Relaxed structures from a DFT study of a free-standing (01-12) film of 8 cation layers cut from α (corundum, R-3c) Al2O3; indexed on a 4.8 × 4.8 × 13.0 Å cell, with 1 × (O replaced by NH) on each face per 24 Å² cell

They can include metastable forms, forms that only their symmetry keeps from distorting, and reference structures, such as a clean host or a free molecule. Many lattices were held, and may come from another functional. Learned potentials proposed many of the starting structures, and made any amorphous part.

A film (16 Al, 2 H, 2 N and 22 O atoms), relaxed in r2SCAN+rVV10:
42
Lattice="4.7496 0 0 0 5.1177 0 0 0 28.2" pbc="T T F"
H 2.647 2.413 7.009
N 3.133 2.95 7.717
O 4.012 0.4 7.885
Al 4.651 2.059 8.287
Al 2.514 4.643 8.259
O 1.462 0.978 8.792
O 0.922 3.531 8.835
Al 2.372 2.425 9.558
Al 0.024 4.976 9.56
O 4.027 1.674 10.014
O 3.123 4.212 9.981
O 1.66 2.496 11.282
O 0.749 5.058 11.277
Al 0.019 1.73 11.673
Al 2.387 4.283 11.664
O 3.311 0.607 12.378
O 3.843 3.171 12.38
Al 2.394 2.054 13.07
Al 0.011 4.615 13.07
O 0.746 1.283 13.423
O 1.657 3.842 13.423
O 3.122 2.143 14.778
O 4.032 4.702 14.777
Al 0.018 1.37 15.131
Al 2.384 3.931 15.13
O 1.468 0.26 15.822
O 0.936 2.814 15.82
Al 2.392 1.702 16.536
Al 0.01 4.255 16.528
O 4.03 0.926 16.924
O 3.119 3.488 16.918
O 1.657 1.772 18.219
O 0.752 4.31 18.187
Al 0.006 1.008 18.64
Al 2.407 3.56 18.642
O 3.857 2.453 19.365
O 3.317 5.006 19.408
Al 2.265 1.341 19.941
Al 0.129 3.925 19.913
O 0.767 0.466 20.315
N 1.646 3.034 20.483
H 2.132 3.57 21.191
